Relaxed structures from a DFT study of N on O's site in a stack of amorphous Al2O3 between TaN(001) electrodes

They can include metastable forms and reference structures, such as a clean host or a free molecule. Learned potentials proposed many of the starting structures, and made any amorphous part.

A periodic cell (Al74N66O110Ta65), relaxed in r2SCAN:
315
Lattice="11.2093 0 0 0 11.2093 0 0.1236 -0.2526 26.5632" pbc="T T T"
N 6.242 4.521 0.037
N 9.617 9.664 0.046
N 7.115 0.203 0.125
Ta 1.965 1.446 0.138
Ta 6.525 2.274 0.051
Ta 10.863 3.049 0.083
N 1.843 3.63 0.068
Ta 4.106 4.034 0.111
Ta 8.353 5.063 0.059
Ta 5.806 6.698 0.109
Ta 4.992 11.057 0.11
Ta 9.286 0.625 0.179
Ta 1.45 5.787 0.163
Ta 10.043 7.471 0.163
Ta 3.219 8.212 0.17
Ta 0.515 10.247 0.192
Ta 8.772 2.926 1.98
Ta 10.367 5.454 2.001
N 7.598 9.29 1.972
Ta 4.593 2.031 2.065
Ta 7.794 7.104 2.116
N 2.591 1.503 2.162
Ta 1.702 3.437 2.234
Ta 6.008 4.386 2.223
Ta 3.388 6.27 2.154
Ta 1.042 7.736 2.242
N 3.182 8.54 2.248
Ta 5.417 8.802 2.181
N 0.57 9.716 2.228
Ta 9.669 9.899 2.191
Ta 2.446 10.647 2.215
N 4.732 10.945 2.164
N 9.043 0.806 2.347
N 6.76 2.357 2.3
N 10.818 3.313 2.342
N 1.332 5.521 2.33
N 5.599 6.575 2.253
N 9.976 7.621 2.335
Ta 6.946 0.167 2.357
Ta 11.181 1.162 2.352
N 3.814 4.108 2.38
N 8.194 4.983 2.357
N 10.505 5.432 4.246
Ta 7.306 9.356 4.161
Ta 2.054 1.444 4.276
N 4.3 1.849 4.325
N 8.659 2.76 4.342
Ta 5.707 6.846 4.339
Ta 2.959 8.323 4.344
Ta 0.411 10.306 4.301
Ta 4.924 11.047 4.346
N 6.172 4.668 4.391
Ta 1.435 5.93 4.447
N 3.613 6.18 4.397
N 7.816 7.136 4.405
N 2.648 10.532 4.437
Ta 9.16 0.572 4.515
Ta 6.497 2.428 4.519
N 1.772 3.647 4.52
Ta 4.059 3.967 4.532
Ta 9.957 7.453 4.543
N 0.798 8.106 4.453
N 5.141 8.917 4.468
N 9.504 9.61 4.464
N 7.016 0.289 4.645
Ta 10.719 3.366 4.592
Ta 8.365 4.96 4.574
N 11.172 1.217 4.68
N 7.366 9.273 6.212
N 2.319 1.437 6.503
Ta 10.282 5.378 6.512
N 5.598 6.646 6.499
N 3.253 8.495 6.468
N 0.394 10.061 6.546
Ta 4.394 2.063 6.597
Ta 8.533 2.915 6.598
Ta 6.067 4.381 6.596
N 1.22 5.662 6.554
Ta 3.314 6.358 6.58
Ta 1.036 7.933 6.633
N 4.787 11.038 6.619
N 9.149 0.729 6.745
N 6.539 2.172 6.716
N 10.767 3.183 6.675
N 3.867 4.239 6.656
Ta 7.808 7.238 6.693
N 10.046 7.577 6.731
Ta 1.776 3.548 6.811
N 8.116 5.051 6.752
Ta 5.376 8.88 6.781
Ta 9.386 9.707 6.775
Ta 2.573 10.506 6.828
Ta 7 0.064 6.928
Ta 0.197 1.032 6.909
Ta 1.441 5.856 8.644
Ta 5.715 6.858 8.594
Ta 3.071 8.528 8.684
N 4.29 2.004 8.841
Ta 10.938 3.31 8.758
Ta 3.833 4.182 8.787
N 6.027 4.591 8.79
Ta 8.097 5.271 8.814
N 3.558 6.359 8.756
Ta 9.675 7.643 8.838
Ta 0.526 10.273 8.782
Ta 8.985 0.603 8.905
Ta 2.11 1.7 8.87
Ta 6.403 2.359 8.926
N 8.587 2.943 8.854
N 10.371 5.444 8.865
N 0.89 8.017 8.933
Ta 4.921 11.025 8.881
N 5.172 8.893 9.042
Ta 7.353 9.353 9.022
N 9.599 9.785 9.043
N 11.143 1.175 9.145
N 1.756 3.801 9.053
N 2.672 10.72 9.114
N 6.947 0.268 9.184
N 7.546 7.158 9.637
O 10.684 3.439 10.837
O 1.182 5.949 10.828
O 9.222 1.255 10.89
Al 8.445 2.94 10.883
O 3.849 4.516 10.927
O 8.516 4.86 10.903
Al 10.522 5.359 10.922
O 10.229 7.362 10.869
Al 0.888 7.94 10.874
O 2.947 8.548 10.936
O 1.682 1.715 10.998
N 6.45 2.479 10.975
O 0.831 9.909 11.016
Al 2.774 10.467 11.022
O 4.602 11.03 10.96
Al 11.039 1.597 11.104
O 7.503 9.322 11.167
Al 7.21 7.604 11.305
Al 5.165 3.608 11.744
Al 2.453 5.159 11.878
Al 5.52 0.904 12.062
O 5.638 7.664 12.117
Al 3.92 7.833 12.297
O 4.249 2.228 12.455
O 2.577 0.014 12.634
Al 2.47 1.941 12.594
O 7.24 0.363 12.655
O 11.083 0.664 12.731
O 8.64 3.154 12.686
O 10.249 5.656 12.7
O 0.629 7.997 12.685
Al 8.084 10.023 12.66
Al 8.591 5.01 12.784
O 7.999 6.915 12.751
Al 10.021 7.505 12.84
O 9.735 9.412 12.773
Al 0.205 10.048 12.755
O 1.921 3.84 12.911
O 5.905 4.638 12.937
O 2.86 6.561 12.875
Al 8.075 1.705 13.423
O 3.377 8.89 13.616
Al 6.519 7.6 13.711
O 5.001 0.155 13.878
Al 1.891 7.937 13.948
Al 3.434 10.584 14.022
O 7.503 9.05 14.137
O 1.706 1.802 14.301
Al 11.029 1.296 14.391
O 6.724 2.323 14.421
Al 6.558 4.07 14.398
O 0.971 9.648 14.441
O 9.144 0.827 14.527
O 8.113 4.913 14.497
Al 1.265 3.808 14.594
O 5.223 7.328 14.713
O 10.803 2.999 14.811
O 9.949 7.561 14.756
Al 5.668 1.128 15.163
O 1.584 7.165 15.502
Al 8.504 8.325 15.467
O 2.864 11.059 15.643
Al 11.074 6.545 15.765
Al 2.686 1.697 15.886
O 2.504 3.54 15.858
O 11.272 0.476 15.989
O 4.476 2.112 15.997
O 6.096 4.694 16.029
Al 1.262 10.367 16.041
Al 8.592 0.191 16.053
Al 10.215 4.036 16.102
O 7.443 7.011 16.098
O 3.902 5.628 16.181
Al 5.456 6.497 16.167
O 6.79 0.277 16.272
Al 7.914 5.255 16.263
Al 4.165 3.904 16.508
O 8.49 3.564 16.626
O 8.825 9.719 16.573
O 9.64 5.688 16.676
Al 2.515 6.347 16.814
O 9.272 1.129 17.395
O 1.834 1.496 17.476
Al 11.171 1.535 17.474
O 11.174 7.28 17.507
O 10.98 3.327 17.573
O 1.023 9.762 17.726
O 5.507 7.062 17.836
Al 8.209 2.439 17.905
O 2.944 7.683 17.904
Al 6.174 0.244 17.99
O 6.516 2.03 18.184
O 1.946 5.326 18.173
O 4.25 3.841 18.259
Al 9.711 6.527 18.321
Al 1.288 8.086 18.349
O 4.887 10.383 18.314
Al 8.721 9.68 18.39
O 8.565 7.946 18.501
O 8.043 5.622 18.639
Al 0.57 4.406 18.713
Al 7.015 7.125 18.708
O 7.481 10.808 19.047
O 11.195 1.082 19.247
Al 2.407 1.584 19.156
Al 4.361 7.55 19.219
Al 5.409 2.912 19.322
Al 0.541 10.553 19.319
O 4.164 1.546 19.434
O 10.123 9.813 19.367
O 8.813 2.921 19.512
O 1.736 3.259 19.534
Al 3.135 4.641 19.474
O 10.657 5.554 19.543
O 2.272 -0.162 19.641
Al 3.961 10.43 19.758
O 6.28 4.333 20.01
Al 7.996 4.464 19.998
O 6.185 7.915 20.018
O 4.086 6.012 20.068
O 1.135 7.747 20.051
O 3.523 8.774 20.302
Al 9.952 1.797 20.395
Al 7.396 0.127 20.878
O 6.368 1.804 20.911
O 4.07 3.599 20.881
O 9.182 0.4 21.095
O 1.654 5.142 21.113
Al 0.211 6.48 21.081
O 0.571 10.084 21.122
Al 9.869 9.664 21.171
O 4.661 -0.14 21.265
O 2.367 1.644 21.349
Al 4.298 1.715 21.278
O 10.852 3 21.316
Al 5.131 5.051 21.262
Al 1.459 3.295 21.364
Al 2.026 8.656 21.373
O 7.909 9.53 21.45
O 10.194 7.817 21.461
O 8.436 4.963 21.582
Al 6.77 8.058 21.721
Al 1.64 0.113 21.886
O 5.947 6.425 22.058
Al 9.677 3.955 22.394
O 10.826 5.354 22.626
O 1.51 7.37 22.573
O 2.623 10.037 22.617
O 6.858 0.162 22.721
O 8.516 2.607 22.721
Al 6.637 2.303 22.763
O 5.415 8.753 22.773
Al 5.232 10.515 22.842
O 6.13 4.138 22.88
Al 1.992 5.391 22.926
O 7.982 7.293 22.905
O 0.444 0.808 22.98
O 4.803 1.876 22.966
O 1.764 3.551 23.098
O 3.777 5.641 23.076
Al 7.39 5.596 23.058
Al 9.583 7.87 23.116
O 9.856 9.715 23.107
Al 4.717 7.228 23.478
Al 8.211 10.484 23.461
Al 1.005 2.208 23.995
Al 10.876 10.922 24.149
Al 4.888 4.585 24.172
O 8.731 4.921 24.263
O 9.177 0.471 24.448
O 10.642 3.063 24.364
Al 10.617 5.348 24.437
Al 1.231 7.685 24.445
O 4.513 10.885 24.436
Al 8.786 2.288 24.467
O 10.515 7.263 24.487
O 3.234 8.131 24.505
Al 2.842 9.998 24.473
O 2.451 1.299 24.574
Al 4.183 1.691 24.576
O 6.923 2.107 24.579
O 1.348 5.796 24.572
O 5.789 6.211 24.557
O 7.581 9.341 24.57
O 0.955 9.611 24.565
N 0.153 0.711 25.755
N 10.659 5.032 26.309
N 8.806 2.563 26.353
N 8.048 6.946 26.433
Ta 7.5 8.99 26.428
N 4.402 1.611 26.45
N 3.744 5.879 26.541
N 1.165 7.748 26.485
N 5.403 8.611 26.498
N 2.849 10.257 26.469
